Relaxed structures: Fm-3m Xe(110) on F-43m TbNiSb(110)

1 cell of Xe(110) on 1 of TbNiSb(110), with [1-10] along [1-10]; the film is strained by +3.2% and +3.2% in the plane and −1.2% along its normal. The learned potential PET-MAD placed the film on the substrate, for up to three pairs of terminations. DFT then relaxed up to 6 Å on each side of the interface, with the rest of the substrate held and the rest of the film rigid, and the same atoms of each slab alone.

The interface (10 Ni, 10 Sb, 10 Tb and 9 Xe atoms), relaxed in r2SCAN+rVV10:
39
Lattice="4.466 0 0 0 6.3159 0 0 0 53.76" pbc="T T F"
Sb 2.233 0.065 6.875
Tb 2.23 3.202 6.936
Ni 4.463 1.513 7.127
Sb 4.464 3.17 9.16
Ni 2.233 4.714 9.177
Tb 0.001 6.309 9.184
Sb 2.233 0 11.409
Ni 0 1.579 11.409
Tb 2.233 3.158 11.409
Tb 0 0 13.642
Sb 0 3.158 13.642
Ni 2.233 4.737 13.642
Sb 2.233 0 15.875
Ni 0 1.579 15.875
Tb 2.233 3.158 15.875
Tb 0 0 18.108
Sb 0 3.158 18.108
Ni 2.233 4.737 18.108
Sb 2.233 0 20.341
Ni 0 1.579 20.341
Tb 2.233 3.158 20.341
Sb 0.001 3.151 22.568
Ni 2.234 4.744 22.561
Tb 0.001 6.305 22.566
Sb 2.234 0.022 24.801
Ni 0.001 1.518 24.8
Tb 2.234 3.165 24.815
Ni 2.235 4.711 26.812
Tb 0.001 0.028 26.981
Sb 0.002 3.178 27.123
Xe 2.235 0.042 29.71
Xe 0.012 3.215 31.664
Xe 2.259 0.06 33.882
Xe 0.05 3.225 36.021
Xe 2.283 0.067 38.158
Xe 0.05 3.225 40.295
Xe 2.299 0.066 42.489
Xe 0.045 3.223 44.661
Xe 2.269 0.06 46.853

The slab of F-43m TbNiSb(110) alone (10 Ni, 10 Sb and 10 Tb atoms), relaxed in r2SCAN+rVV10:
30
Lattice="4.466 0 0 0 6.3159 0 0 0 33.6" pbc="T T F"
Sb 2.233 0.065 6.694
Tb 2.23 3.202 6.755
Ni 4.463 1.513 6.946
Sb 4.464 3.17 8.979
Ni 2.233 4.714 8.996
Tb 0.001 6.309 9.002
Sb 2.233 0 11.228
Ni 0 1.579 11.228
Tb 2.233 3.158 11.228
Tb 0 0 13.461
Sb 0 3.158 13.461
Ni 2.233 4.737 13.461
Sb 2.233 0 15.694
Ni 0 1.579 15.694
Tb 2.233 3.158 15.694
Tb 0 0 17.927
Sb 0 3.158 17.927
Ni 2.233 4.737 17.927
Sb 2.233 0 20.16
Ni 0 1.579 20.16
Tb 2.233 3.158 20.16
Sb 0 3.152 22.386
Ni 2.233 4.744 22.376
Tb 0 6.305 22.392
Sb 2.233 0.024 24.634
Ni 0 1.511 24.625
Tb 2.233 3.158 24.622
Ni 2.233 4.718 26.625
Tb 0 0.025 26.841
Sb 0 3.202 26.919

The strained slab of Fm-3m Xe(110) alone (9 Xe atoms), relaxed in r2SCAN+rVV10:
9
Lattice="4.466 0 0 0 6.3159 0 0 0 30.72" pbc="T T F"
Xe 2.229 0.066 6.669
Xe 0.008 3.21 8.861
Xe 2.259 0.048 11.034
Xe 0.055 3.219 13.218
Xe 2.288 0.061 15.355
Xe 0.055 3.219 17.492
Xe 2.304 0.06 19.687
Xe 0.05 3.217 21.858
Xe 2.274 0.054 24.051
